Relaxed point defects in Si4O8Se (P1)

Each is one defect in a periodic cell, named by the atoms that it adds and removes. Nearby atoms may have rearranged, and its site needn't be the most stable one. Unless it was free, the lattice is the bulk crystal's, which may come from another functional.

One interstitial O atom (O49Se6Si24, charge +2), loosely relaxed in r2SCAN:
79
Lattice="-0.033 -0.0465 -10.0424 2.1916 -10.9131 -0.0433 -11.2043 -0.0039 -0.0365" pbc="T T T"
O -3.789 -10.825 -10.005
O -6.327 -8.147 -9.954
O 0.842 -5.195 -9.968
O -2.19 -3.237 -9.975
O -2.5 -7.196 -9.773
O -7.176 -3.284 -9.793
O -8.623 -7.08 -9.253
O -3.784 -1.255 -9.323
Se -0.251 -1.683 -9.15
O -1.599 -9.597 -9.099
O -6.377 -5.67 -9.059
O -4.639 -3.761 -9.147
Si -2.53 -10.909 -8.997
O 0.03 -7.554 -9.048
Si -3.393 -2.77 -8.965
Si -7.043 -7.12 -8.937
Si 1.146 -6.397 -8.929
Si -1.499 -8.014 -8.802
Si -6.182 -4.097 -8.815
O -10.104 -0.912 -8.042
O -10.053 -5.77 -7.48
O -2.792 -2.824 -7.472
O -5.301 -0.191 -7.462
Se -8.24 -10.271 -7.407
O -6.834 -7.688 -7.431
O -1.919 -7.746 -7.266
O -6.509 -3.678 -7.291
O -5.253 -9.673 -6.847
O -0.42 -3.726 -6.757
O -2.572 -5.286 -6.616
O -9.054 -3.456 -6.611
O -4.394 -7.164 -6.532
Si -10.244 -4.532 -6.47
O -7.486 -1.339 -6.471
Si -5.648 -8.159 -6.427
Si -2.015 -3.795 -6.448
Si -6.523 -0.04 -6.425
Si -2.832 -6.84 -6.29
Si -7.553 -2.946 -6.296
Se 2.021 -10.406 -5.256
O -3.719 -10.724 -4.997
O -2.235 -3.221 -4.955
O -6.284 -8.177 -4.942
O 0.887 -5.123 -4.932
O -2.445 -7.145 -4.755
O -7.176 -3.301 -4.767
O -8.574 -7.053 -4.314
O -3.757 -1.194 -4.259
O -1.532 -9.532 -4.051
O -6.304 -5.694 -4.085
O -4.657 -3.69 -4.059
Se 0.095 -1.507 -4.081
Si -2.487 -10.829 -3.961
O 0.089 -7.498 -4.039
Si -7.003 -7.131 -3.934
Si 1.217 -6.351 -3.927
Si -3.387 -2.723 -3.929
Si -1.442 -7.944 -3.773
Si -6.183 -4.121 -3.791
O -9.914 -5.749 -2.47
O -6.84 -7.68 -2.427
O -2.749 -2.781 -2.447
Se -10.191 -0.19 -2.447
O -5.294 -0.06 -2.435
O -6.582 -3.797 -2.26
O -1.854 -7.63 -2.245
O -5.352 -9.717 -1.758
O -0.433 -3.825 -1.805
O -4.379 -7.25 -1.555
O -7.426 -1.374 -1.566
O -2.696 -5.243 -1.533
Si -10.227 -4.544 -1.451
O -9.096 -3.393 -1.541
Si -5.689 -8.173 -1.407
Si -2.015 -3.799 -1.441
Si -6.534 -0.031 -1.409
Si -2.854 -6.826 -1.264
Si -7.556 -2.961 -1.282
Se -0.644 -0.036 -0.662

One interstitial O atom (O49Se6Si24, charge -2), loosely relaxed in r2SCAN:
79
Lattice="-0.033 -0.0465 -10.0424 2.1916 -10.9131 -0.0433 -11.2043 -0.0039 -0.0365" pbc="T T T"
O -3.797 -10.944 -9.975
O -6.4 -8.047 -9.859
O 0.876 -5.275 -9.918
O -2.201 -3.355 -9.95
O -7.118 -3.259 -9.809
O -2.521 -7.281 -9.749
O -3.77 -1.321 -9.324
Se -10.397 -1.083 -9.312
O -1.655 -9.665 -9.069
O 0.011 -7.629 -9.097
O -4.633 -3.807 -9.145
O -8.671 -7.045 -8.992
Si -3.365 -2.842 -8.951
O -6.414 -5.608 -8.919
Si -4.733 -0.096 -8.917
Si -1.493 -8.086 -8.784
Si -7.087 -7.052 -8.765
Si 1.052 -6.408 -8.758
Si -6.19 -4.019 -8.703
Se -8.541 -10.366 -7.688
O -2.782 -2.848 -7.457
O -5.312 -0.282 -7.431
O -1.918 -7.795 -7.251
O -6.766 -7.667 -7.311
O 0.703 -5.849 -7.321
O -6.387 -3.386 -7.259
O -8.525 -4.464 -7.078
O -5.154 -9.693 -6.782
O -0.397 -3.762 -6.754
O -2.579 -5.296 -6.645
Si -1.945 -3.808 -6.455
O -7.606 -1.39 -6.544
O -4.347 -7.206 -6.448
Si -10.092 -4.419 -6.423
Si -6.589 -0.183 -6.422
Si -5.604 -8.216 -6.347
Si -2.788 -6.836 -6.28
Si -7.851 -3.067 -6.335
O -9.503 -2.861 -5.87
Se -0.716 -0.444 -5.889
O -3.748 -10.927 -4.98
O -2.273 -3.297 -4.951
O 0.942 -5.188 -4.906
O -6.195 -8.223 -4.838
O -7.205 -3.365 -4.823
O -2.359 -7.107 -4.744
O -8.547 -7.132 -4.287
Se -10.341 -1.163 -4.309
O -1.617 -9.547 -4.105
O -6.291 -5.729 -4.077
O -3.736 -1.228 -4.143
O -4.691 -3.695 -4.036
Si -2.519 -10.882 -3.946
O 0.101 -7.521 -3.896
Si -6.986 -7.167 -3.898
Si 1.26 -6.377 -3.906
Si -3.376 -2.785 -3.907
Si -1.429 -7.981 -3.751
Si -6.233 -4.133 -3.841
Se -8.698 -10.331 -2.723
O -3.149 -10.909 -2.456
O -6.839 -7.64 -2.362
O -9.798 -5.793 -2.43
O -2.755 -2.896 -2.423
O -6.64 -3.828 -2.295
O -1.939 -7.747 -2.23
O -0.429 -4.002 -1.769
O -5.36 -9.691 -1.597
O -7.432 -1.396 -1.613
O -4.426 -7.248 -1.466
O -2.68 -5.328 -1.53
Si -10.198 -4.621 -1.393
Si -1.989 -3.874 -1.404
O -9.109 -3.425 -1.445
Si -6.581 -0.048 -1.374
Si -5.753 -8.156 -1.294
Si -7.565 -2.977 -1.278
Si -2.879 -6.888 -1.232
Se -0.761 -0.519 -0.904

One interstitial O atom (O49Se6Si24, charge +1, atomic moments summing to 0.7 μB), loosely relaxed in r2SCAN:
79
Lattice="-0.033 -0.0465 -10.0424 2.1916 -10.9131 -0.0433 -11.2043 -0.0039 -0.0365" pbc="T T T"
O -3.749 -10.853 -10.003
O -6.302 -8.164 -9.973
O 0.889 -5.206 -9.963
O -2.198 -3.307 -9.962
O -2.497 -7.238 -9.776
O -7.138 -3.252 -9.788
O -8.612 -7.123 -9.268
O -3.755 -1.291 -9.31
Se -0.157 -1.288 -9.221
O -1.556 -9.625 -9.108
O -6.4 -5.676 -9.101
O -4.631 -3.786 -9.108
Si -2.493 -10.938 -8.994
O 0.026 -7.533 -9.031
Si -7.03 -7.147 -8.956
Si -3.364 -2.81 -8.953
Si 1.177 -6.409 -8.924
Si -1.486 -8.04 -8.8
Si -6.18 -4.113 -8.814
O -10.245 -0.377 -8.177
O -6.789 -7.681 -7.454
O -9.983 -5.772 -7.48
O -2.775 -2.854 -7.455
O -5.253 -0.194 -7.453
O -1.935 -7.804 -7.266
O -6.524 -3.732 -7.283
Se -8.619 -10.032 -7.011
O -5.184 -9.669 -6.843
O -0.403 -3.769 -6.767
O -2.529 -5.327 -6.64
O -9.056 -3.43 -6.616
O -4.391 -7.152 -6.52
Si -10.219 -4.534 -6.473
O -7.434 -1.359 -6.503
Si -5.634 -8.176 -6.439
Si -1.986 -3.828 -6.444
Si -6.492 -0.052 -6.427
Si -2.824 -6.866 -6.293
Si -7.547 -2.953 -6.299
Se -1.122 -0.096 -5.582
O -3.688 -10.78 -4.987
O -6.268 -8.18 -4.954
O 0.925 -5.136 -4.94
O -2.229 -3.307 -4.939
O -2.439 -7.177 -4.757
O -7.178 -3.315 -4.768
O -8.568 -7.076 -4.306
O -3.707 -1.23 -4.259
O -1.507 -9.558 -4.073
O -6.307 -5.704 -4.082
O -4.662 -3.693 -4.056
Se -10.894 -1.319 -4.057
Si -2.446 -10.867 -3.964
O 0.077 -7.464 -4
Si -6.996 -7.152 -3.944
Si 1.237 -6.349 -3.917
Si -3.357 -2.768 -3.919
Si -1.434 -7.973 -3.772
Si -6.185 -4.13 -3.789
O -9.86 -5.725 -2.47
O -6.813 -7.701 -2.439
O -2.751 -2.827 -2.429
O -5.224 -0.095 -2.427
Se -8.157 -10.892 -2.345
O -6.582 -3.811 -2.256
O -1.885 -7.722 -2.242
O -5.231 -9.685 -1.786
O -0.405 -3.837 -1.774
O -2.613 -5.291 -1.567
O -7.378 -1.369 -1.594
O -4.385 -7.191 -1.546
O -9.073 -3.375 -1.506
Si -5.656 -8.172 -1.42
Si -10.195 -4.531 -1.438
Si -1.981 -3.822 -1.426
Si -6.481 -0.039 -1.417
Si -2.837 -6.852 -1.268
Si -7.534 -2.943 -1.278
Se 1.227 -10.652 -0.746

One interstitial Se atom (O48Se7Si24, charge +2), loosely relaxed in r2SCAN:
79
Lattice="-0.033 -0.0465 -10.0424 2.1916 -10.9131 -0.0433 -11.2043 -0.0039 -0.0365" pbc="T T T"
O -3.751 -10.708 -10.055
O -6.297 -8.182 -10.017
O -10.189 -5.135 -10.02
O -2.287 -3.294 -9.977
O -2.557 -7.263 -9.829
O -7.205 -3.283 -9.827
O -8.633 -7.181 -9.306
O -3.827 -1.248 -9.342
O -0.006 -7.446 -9.153
O -1.547 -9.58 -9.062
O -6.427 -5.708 -9.134
O -4.708 -3.744 -9.081
Se -0.002 -1.301 -9.147
Si -2.529 -10.868 -9.019
Si -7.047 -7.181 -8.999
Si 1.194 -6.383 -8.984
Si -3.436 -2.768 -8.972
Si -1.498 -7.976 -8.842
Si -6.247 -4.139 -8.845
O -6.853 -7.752 -7.492
O -9.963 -5.79 -7.516
O -2.806 -2.772 -7.481
O -5.328 -0.13 -7.494
O -1.871 -7.645 -7.309
O -6.651 -3.826 -7.312
Se -10.356 -0.436 -7.189
O -0.488 -3.855 -6.855
O -5.336 -9.744 -6.767
O -4.393 -7.263 -6.643
O -2.742 -5.251 -6.64
O -9.168 -3.393 -6.626
O -7.491 -1.397 -6.636
Si -5.683 -8.198 -6.458
Si -10.286 -4.564 -6.517
Si -2.065 -3.806 -6.489
Si -6.552 -0.089 -6.454
Se -9.088 -9.383 -6.438
Si -2.873 -6.824 -6.344
Si -7.622 -2.984 -6.342
Se -1.053 -0.366 -5.299
O -3.739 -10.909 -5.015
O -6.282 -8.083 -4.968
O 0.85 -5.151 -4.984
O -2.205 -3.235 -4.98
O -2.468 -7.12 -4.808
O -7.236 -3.259 -4.804
O -8.609 -7.034 -4.317
O -3.654 -1.187 -4.269
O -1.589 -9.54 -4.195
O -4.685 -3.627 -4.171
O -6.364 -5.616 -4.087
Si -2.481 -10.877 -4.006
O 0.047 -7.494 -4.027
Si -7.027 -7.069 -3.958
Si -3.361 -2.748 -3.954
Si 1.173 -6.336 -3.934
Si -1.492 -7.964 -3.834
Si -6.205 -4.041 -3.832
Se -10.908 -0.96 -3.488
O -6.846 -7.626 -2.456
O -9.959 -5.689 -2.5
O -2.777 -2.848 -2.463
O -5.243 -0.109 -2.467
O -1.947 -7.758 -2.3
O -6.536 -3.664 -2.3
Se -8.564 -10.074 -2.055
O -5.208 -9.605 -1.894
O -0.407 -3.745 -1.702
O -4.422 -7.091 -1.605
O -2.531 -5.301 -1.609
O -9.07 -3.323 -1.631
Si -4.306 -10.882 -1.501
Si -5.657 -8.116 -1.474
Si -10.194 -4.472 -1.468
O -7.434 -1.283 -1.535
Si -1.998 -3.802 -1.428
Si -2.857 -6.843 -1.321
Si -7.546 -2.876 -1.314
Se 1.086 -10.531 -0.366

One interstitial Se atom (O48Se7Si24, charge +4), loosely relaxed in r2SCAN:
79
Lattice="-0.033 -0.0465 -10.0424 2.1916 -10.9131 -0.0433 -11.2043 -0.0039 -0.0365" pbc="T T T"
O -10.198 -5.164 -10.097
O -2.258 -3.215 -10.001
O -7.207 -3.242 -9.888
O -2.615 -7.339 -9.846
O -8.685 -7.293 -9.403
O -3.9 -1.305 -9.36
O -6.539 -5.728 -9.267
O -1.476 -9.651 -9.151
O -0.021 -7.496 -9.235
O -4.716 -3.853 -9.208
Si -2.545 -10.875 -9.112
Se 1.623 -10.387 -9.092
Si -7.082 -7.224 -9.102
Si 1.17 -6.42 -9.067
Si -6.277 -4.174 -8.951
Si -3.503 -2.826 -9.026
Si -1.511 -8.039 -8.903
Se -0.344 -1.771 -8.418
Se -9.791 -0.405 -7.743
O -6.837 -7.805 -7.613
O -9.974 -5.806 -7.61
O -5.404 -0.053 -7.599
O -2.871 -2.864 -7.527
O -1.86 -7.766 -7.352
O -6.655 -3.837 -7.409
O -0.504 -3.82 -6.991
O -5.464 -9.831 -6.708
O -4.375 -7.374 -6.672
O -2.682 -5.356 -6.705
O -9.191 -3.415 -6.674
O -7.54 -1.414 -6.673
Si -10.305 -4.599 -6.602
Si -5.722 -8.21 -6.527
Si -2.103 -3.883 -6.531
Si -6.543 -0.113 -6.493
Si -2.845 -6.927 -6.387
Si -7.628 -3.045 -6.411
Se -7.665 -10.75 -5.305
O -6.392 -8.105 -5.058
O 0.715 -5.184 -5.088
O -2.187 -3.311 -5.029
O -5.88 -0.042 -5.04
O -7.239 -3.298 -4.88
O -2.472 -7.197 -4.846
O -8.65 -6.981 -4.394
O -3.562 -1.196 -4.351
Se 1.399 -10.84 -4.332
O -1.548 -9.578 -4.173
O -4.691 -3.604 -4.222
Si -2.432 -10.924 -4.056
O -6.336 -5.641 -4.13
O 0.035 -7.516 -3.99
Si -7.084 -7.053 -4.023
Si 1.118 -6.321 -4.003
Si -3.336 -2.774 -4.016
Si -6.2 -4.054 -3.886
Si -1.505 -7.991 -3.828
O -9.979 -5.618 -2.597
O -6.91 -7.694 -2.546
O -2.761 -2.852 -2.512
Se -10.814 -0.826 -2.546
O -5.236 -0.204 -2.541
O -6.577 -3.656 -2.371
O -2.005 -7.767 -2.315
O -5.192 -9.602 -2.029
O -0.407 -3.67 -1.729
Si -4.3 -10.881 -1.598
Si -5.675 -8.127 -1.576
O -4.475 -7.058 -1.636
O -9.11 -3.259 -1.646
O -7.485 -1.25 -1.592
O -2.509 -5.303 -1.547
Si -10.202 -4.45 -1.522
Si -2.003 -3.793 -1.447
Si -7.558 -2.853 -1.375
Se -8.919 -9.75 -1.347
Si -2.9 -6.849 -1.328
O -3.717 -10.626 -0.115
O -6.328 -8.204 -0.087

One interstitial Se atom (O48Se7Si24, charge -2), loosely relaxed in r2SCAN:
79
Lattice="-0.033 -0.0465 -10.0424 2.1916 -10.9131 -0.0433 -11.2043 -0.0039 -0.0365" pbc="T T T"
O -3.478 -10.568 -10.086
O 0.887 -5.148 -9.878
O -7.268 -3.885 -9.854
O -6.281 -8.223 -9.849
O -2.316 -3.407 -9.806
O -2.349 -7.249 -9.704
Se -8.236 -1.133 -9.426
O -3.72 -1.238 -9.248
O -8.468 -6.893 -9.138
O 0.177 -7.509 -8.955
O -4.785 -3.604 -8.984
Si -2.419 -10.856 -8.931
Si -9.945 -6.318 -8.866
O -1.446 -9.574 -8.819
Si -6.926 -7.208 -8.79
O -6.023 -5.867 -8.791
Si -3.431 -2.757 -8.835
Si -1.337 -7.984 -8.672
Si -6.221 -4.269 -8.724
Se -10.273 -0.124 -8.443
O -5.346 -0.227 -7.481
O -10.008 -5.682 -7.387
O -6.823 -7.797 -7.298
O -6.751 -3.863 -7.255
O -2.882 -2.821 -7.322
O -1.774 -7.55 -7.18
O -5.372 -9.87 -6.725
Se 1.155 -10.025 -6.575
O -0.617 -3.928 -6.569
O -4.318 -7.477 -6.467
O -2.896 -5.286 -6.492
O -9.248 -3.305 -6.525
Si -6.5 -0.122 -6.366
Si -5.677 -8.349 -6.317
Si 0.875 -4.483 -6.316
Si -2.2 -3.841 -6.281
Si -2.856 -6.871 -6.198
Si -7.681 -3.048 -6.217
O -7.296 -1.498 -6.178
O -3.599 -10.622 -5.028
Se -0.474 -0.69 -4.952
O -6.224 -8.248 -4.809
O 0.953 -5.101 -4.83
O -2.475 -3.341 -4.78
O -2.378 -7.113 -4.675
O -7.407 -3.63 -4.744
O -8.476 -6.964 -4.158
O -6.112 -5.787 -4.05
O -3.811 -1.171 -4.065
O -1.473 -9.5 -3.991
O 0.157 -7.44 -3.971
Si -2.494 -10.751 -3.858
Si -6.912 -7.173 -3.826
Si -9.914 -6.313 -3.85
O -4.918 -3.521 -3.85
Si -1.35 -7.932 -3.713
Si -6.353 -4.227 -3.679
Si -3.537 -2.71 -3.736
Se -8.079 -10.702 -3.405
O -3.211 -10.731 -2.45
O -9.919 -5.703 -2.36
O -6.737 -7.651 -2.305
O -2.9 -2.86 -2.26
O -1.743 -7.593 -2.183
O -6.98 -4.11 -2.225
O -5.453 -9.863 -1.699
Se 1.753 -9.739 -1.674
O -0.571 -3.965 -1.668
O -6.806 -1.703 -1.716
O -9.245 -3.262 -1.49
O -4.279 -7.501 -1.422
O -2.834 -5.329 -1.429
Si -10.28 -4.48 -1.364
Si -5.671 -8.328 -1.304
Si -2.13 -3.882 -1.285
Si -2.807 -6.924 -1.174
Si -7.657 -3.005 -1.151
Si -6.575 -0.127 -1.247
Se -0.621 -0.478 -0.008

One interstitial Se atom (O48Se7Si24, charge +1, atomic moments summing to 0.6 μB), loosely relaxed in r2SCAN:
79
Lattice="-0.033 -0.0465 -10.0424 2.1916 -10.9131 -0.0433 -11.2043 -0.0039 -0.0365" pbc="T T T"
O -3.782 -10.749 -9.986
O -6.304 -8.169 -9.971
O 0.96 -5.131 -9.956
O -2.313 -3.294 -9.951
O -2.54 -7.202 -9.771
O -7.243 -3.263 -9.776
Se -0.148 -1.3 -9.364
O -8.625 -7.13 -9.273
O -3.822 -1.231 -9.286
O -1.572 -9.558 -9.082
O 0.004 -7.445 -9.085
O -6.409 -5.681 -9.142
O -4.737 -3.704 -9.06
Si -2.529 -10.855 -8.972
Si -7.042 -7.148 -8.964
Si 1.188 -6.362 -8.94
Si -3.444 -2.757 -8.932
Si -1.494 -7.968 -8.804
Si -6.268 -4.117 -8.809
Se -7.709 -10.851 -8.29
O -6.81 -7.671 -7.455
O -9.957 -5.747 -7.485
O -2.831 -2.799 -7.442
O -5.299 -0.078 -7.429
O -1.888 -7.687 -7.263
O -6.672 -3.835 -7.27
O -5.323 -9.71 -6.759
Se -9.108 -9.629 -6.825
O -0.482 -3.832 -6.817
O -2.696 -5.27 -6.618
O -7.438 -1.391 -6.603
O -4.385 -7.242 -6.535
Si -10.289 -4.544 -6.46
Si -2.055 -3.805 -6.45
O -9.153 -3.396 -6.499
Si -5.685 -8.176 -6.412
Si -6.551 -0.057 -6.411
Si -2.851 -6.833 -6.286
Si -7.613 -2.963 -6.285
Se -1.06 -0.346 -5.434
O -3.781 -10.848 -4.954
O -6.304 -8.096 -4.928
O 0.794 -5.182 -4.948
O -2.232 -3.266 -4.938
O -2.442 -7.118 -4.751
O -7.179 -3.219 -4.752
O -8.623 -7.034 -4.281
O -3.763 -1.231 -4.258
O -1.622 -9.551 -4.092
O -6.398 -5.622 -4.051
O -4.663 -3.71 -4.074
Si -2.516 -10.886 -3.952
O 0.046 -7.526 -3.958
Se -10.607 -1.131 -3.99
Si -7.052 -7.082 -3.921
Si 1.156 -6.357 -3.9
Si -3.377 -2.759 -3.919
Si -1.49 -7.977 -3.764
Si -6.203 -4.055 -3.773
Se -8.475 -10.298 -2.468
O -9.97 -5.699 -2.467
O -6.844 -7.628 -2.417
O -2.782 -2.809 -2.427
O -5.262 -0.135 -2.403
O -1.949 -7.735 -2.235
O -6.548 -3.669 -2.243
O -5.21 -9.61 -1.834
O -0.435 -3.764 -1.696
O -2.59 -5.276 -1.59
O -9.084 -3.346 -1.602
O -4.428 -7.101 -1.537
O -7.464 -1.288 -1.492
Si -4.325 -10.897 -1.442
Si -5.67 -8.121 -1.426
Si -10.222 -4.479 -1.443
Si -2.019 -3.788 -1.406
Si -2.868 -6.821 -1.267
Si -7.575 -2.882 -1.271
Se 1.028 -10.728 -0.912

One interstitial Se atom (O48Se7Si24, charge +3, atomic moments summing to 0.7 μB), loosely relaxed in r2SCAN:
79
Lattice="-0.033 -0.0465 -10.0424 2.1916 -10.9131 -0.0433 -11.2043 -0.0039 -0.0365" pbc="T T T"
O -6.334 -8.235 -10.094
O -2.262 -3.238 -10.005
O -2.597 -7.351 -9.852
O -7.215 -3.251 -9.859
O -8.672 -7.294 -9.361
O -3.898 -1.319 -9.362
O -6.538 -5.726 -9.261
Se 1.457 -10.232 -9.219
O -1.463 -9.663 -9.172
O -0.001 -7.521 -9.241
O -4.72 -3.856 -9.21
Si -2.534 -10.89 -9.093
Si -7.067 -7.224 -9.068
Si 1.177 -6.424 -9.057
Si -3.496 -2.841 -9.022
Si -1.496 -8.052 -8.911
Si -6.276 -4.177 -8.928
Se -0.35 -1.589 -8.6
Se -9.88 -0.205 -7.787
O -6.816 -7.775 -7.572
O -9.998 -5.797 -7.611
O -5.349 -0.042 -7.564
O -2.894 -2.882 -7.519
O -1.835 -7.784 -7.36
O -6.636 -3.864 -7.381
O -0.494 -3.803 -6.961
O -5.425 -9.814 -6.735
O -4.342 -7.361 -6.7
O -2.64 -5.364 -6.726
O -9.166 -3.426 -6.68
O -7.471 -1.43 -6.695
Si -10.306 -4.579 -6.599
Si -5.684 -8.206 -6.509
Si -2.081 -3.878 -6.538
Si -6.535 -0.112 -6.492
Si -2.817 -6.929 -6.4
Si -7.615 -3.033 -6.407
Se -7.8 -10.754 -5.412
O 0.749 -5.198 -5.089
O -6.302 -8.072 -5.029
O -2.22 -3.33 -5.03
O -5.896 -0.031 -5.024
O -2.452 -7.205 -4.858
O -7.245 -3.286 -4.865
O -8.628 -7.023 -4.409
Se -0.899 -0.204 -4.39
O -3.605 -1.216 -4.321
O -1.561 -9.589 -4.163
O -4.706 -3.63 -4.21
O -6.371 -5.626 -4.086
Si -2.456 -10.928 -4.039
O 0.045 -7.522 -3.994
Si -7.063 -7.065 -4.015
Si 1.149 -6.343 -4.017
Si -3.355 -2.794 -4.007
Si -6.222 -4.044 -3.864
Si -1.49 -8.002 -3.836
O -9.928 -5.643 -2.609
O -6.903 -7.692 -2.527
O -2.768 -2.877 -2.51
Se -10.811 -0.71 -2.526
O -5.258 -0.2 -2.518
O -1.995 -7.764 -2.324
O -6.571 -3.627 -2.346
O -5.202 -9.61 -1.987
O -0.415 -3.749 -1.746
Si -4.313 -10.887 -1.562
O -4.469 -7.08 -1.632
O -9.105 -3.286 -1.636
Si -5.681 -8.134 -1.55
O -2.547 -5.313 -1.544
Si -10.195 -4.478 -1.537
Si -2 -3.815 -1.451
O -7.497 -1.252 -1.54
Se -8.95 -9.608 -1.377
Si -2.899 -6.863 -1.333
Si -7.571 -2.855 -1.345
O -3.716 -10.636 -0.083
O -10.156 -5.151 -0.071

One interstitial Se atom (O48Se7Si24, charge -1, atomic moments summing to 0.6 μB), loosely relaxed in r2SCAN:
79
Lattice="-0.033 -0.0465 -10.0424 2.1916 -10.9131 -0.0433 -11.2043 -0.0039 -0.0365" pbc="T T T"
O -3.764 -10.951 -9.922
O -6.18 -8.124 -9.845
O 0.845 -5.302 -9.846
O -2.219 -3.332 -9.819
O -2.361 -7.184 -9.676
O -7.111 -3.287 -9.691
O -8.559 -7.13 -9.201
O -3.753 -1.282 -9.19
Se -9.486 -0.582 -9.205
O -1.727 -9.606 -8.89
O 0.105 -7.66 -8.873
O -6.373 -5.685 -8.946
O -4.632 -3.755 -8.918
Si -6.99 -7.172 -8.835
Si 1.21 -6.488 -8.808
Si -3.344 -2.788 -8.807
Si -4.742 -0.069 -8.819
Si -1.444 -8.046 -8.656
Si -6.177 -4.118 -8.673
Se -0.402 -0.518 -8.503
O -9.945 -5.839 -7.368
O -5.358 -0.335 -7.356
O -6.795 -7.709 -7.332
O -2.773 -2.816 -7.303
O -6.57 -3.738 -7.155
O -1.851 -7.676 -7.14
O -5.248 -9.763 -6.723
O -0.487 -3.97 -6.657
Se 1.506 -10.068 -6.543
O -2.759 -5.291 -6.497
O -9.114 -3.475 -6.525
O -4.36 -7.313 -6.436
Si -10.249 -4.604 -6.368
Si -5.662 -8.265 -6.334
Si -2.051 -3.855 -6.308
O -7.478 -1.425 -6.251
Si -6.547 -0.122 -6.284
Si -2.845 -6.859 -6.168
Si -7.62 -3.016 -6.154
O -3.68 -10.768 -4.887
O -6.235 -8.221 -4.832
O 0.959 -5.162 -4.821
O -2.266 -3.356 -4.795
Se -0.384 -0.817 -4.801
O -2.391 -7.122 -4.639
O -7.27 -3.454 -4.636
O -8.472 -6.993 -4.167
O -3.71 -1.214 -4.192
O -1.542 -9.518 -3.997
O 0.153 -7.511 -3.988
O -6.15 -5.742 -4.029
Si -2.425 -10.851 -3.871
O -4.718 -3.594 -3.925
Si -6.908 -7.156 -3.835
Si -9.924 -6.382 -3.844
Si -3.363 -2.732 -3.795
Si -1.364 -7.955 -3.691
Si -6.188 -4.175 -3.678
Se -9.906 -0.251 -3.377
O -6.684 -7.641 -2.319
O -9.925 -5.783 -2.349
O -2.784 -2.823 -2.298
O -5.221 -0.088 -2.34
O -1.726 -7.618 -2.153
O -6.619 -3.943 -2.139
Se -8.881 -9.665 -1.904
O -5.244 -9.748 -1.667
O -0.431 -3.881 -1.636
O -7.313 -1.469 -1.573
O -4.242 -7.334 -1.447
O -2.671 -5.265 -1.444
O -9.069 -3.479 -1.376
Si -5.582 -8.219 -1.299
Si -10.232 -4.586 -1.307
Si -2.001 -3.802 -1.29
Si -6.486 -0.103 -1.341
Se 0.488 -10.705 -1.198
Si -2.74 -6.844 -1.167
Si -7.546 -3.015 -1.177

Si in place of one O atom (O47Se6Si25, charge +2), loosely relaxed in r2SCAN:
78
Lattice="-0.033 -0.0465 -10.0424 2.1916 -10.9131 -0.0433 -11.2043 -0.0039 -0.0365" pbc="T T T"
O 0.946 -5.141 -9.97
O -6.148 -8.054 -9.943
O -2.517 -3.549 -9.926
O -7.535 -3.444 -9.859
O -5.697 -0.074 -9.949
O -2.333 -7.195 -9.813
O -8.487 -7.009 -9.288
Se -10.853 -1.14 -9.333
O -5.031 -3.27 -9.138
Si -6.919 -7.044 -8.963
Si -9.917 -6.32 -8.951
O -6.233 -5.578 -9.013
O -3.438 -1.232 -9.021
O -1.549 -9.544 -8.869
O 0.127 -7.444 -8.877
Si -3.498 -2.838 -8.884
Si -6.428 -3.983 -8.84
Si -4.526 -0.046 -8.832
Si -1.395 -7.948 -8.74
Se -8.508 -10.433 -7.691
O -9.753 -5.635 -7.495
O -6.626 -7.534 -7.423
O -3.099 -3.389 -7.412
O -5.242 -0.331 -7.407
O -1.984 -7.505 -7.274
O -6.943 -3.682 -7.332
O -4.946 -9.567 -6.843
O -0.651 -4.176 -6.813
O -9.402 -3.202 -6.5
O -7.557 -1.259 -6.458
Si -5.624 -8.223 -6.396
Si 0.882 -4.533 -6.429
Si -2.194 -4.195 -6.358
Si -6.453 -0.084 -6.393
Si -7.85 -2.829 -6.29
O -4.409 -6.959 -6.186
Si -2.637 -6.59 -6.148
Si -5.125 -5.346 -5.979
Se -1.018 -0.145 -5.952
O 0.9 -5.165 -4.95
O -3.702 -10.856 -4.939
O -6.298 -8.232 -4.944
O -2.379 -3.529 -4.899
O -7.377 -3.345 -4.807
O -2.28 -7.087 -4.669
O -6.142 -5.681 -4.404
O -3.67 -1.247 -4.302
Se -10.933 -1.147 -4.284
O -1.496 -9.565 -4.212
O -8.464 -6.858 -4.166
O 0.232 -7.567 -4.051
O -4.832 -3.586 -4.09
Si -2.397 -10.88 -3.982
Si -6.939 -7.172 -3.916
Si 1.228 -6.318 -3.879
Si -3.406 -2.775 -3.907
Si -1.278 -8.037 -3.773
Si -6.342 -4.04 -3.811
Se -8.524 -10.402 -2.668
O -6.586 -7.589 -2.43
O 1.127 -5.677 -2.416
O -2.931 -2.898 -2.39
O -5.134 -0.054 -2.43
O -6.787 -3.992 -2.292
O -1.672 -7.837 -2.226
O -2.511 -5.385 -1.741
O -9.227 -3.269 -1.72
O -5.171 -9.764 -1.622
O -4.183 -7.332 -1.6
O -0.522 -3.715 -1.624
O -7.203 -1.463 -1.592
Si -5.502 -8.212 -1.376
Si -10.313 -4.443 -1.44
Si -2.101 -3.866 -1.399
Si -7.695 -2.97 -1.351
Si -6.35 -0.1 -1.367
Si -2.656 -6.925 -1.325
Se -0.998 -0.057 -0.88
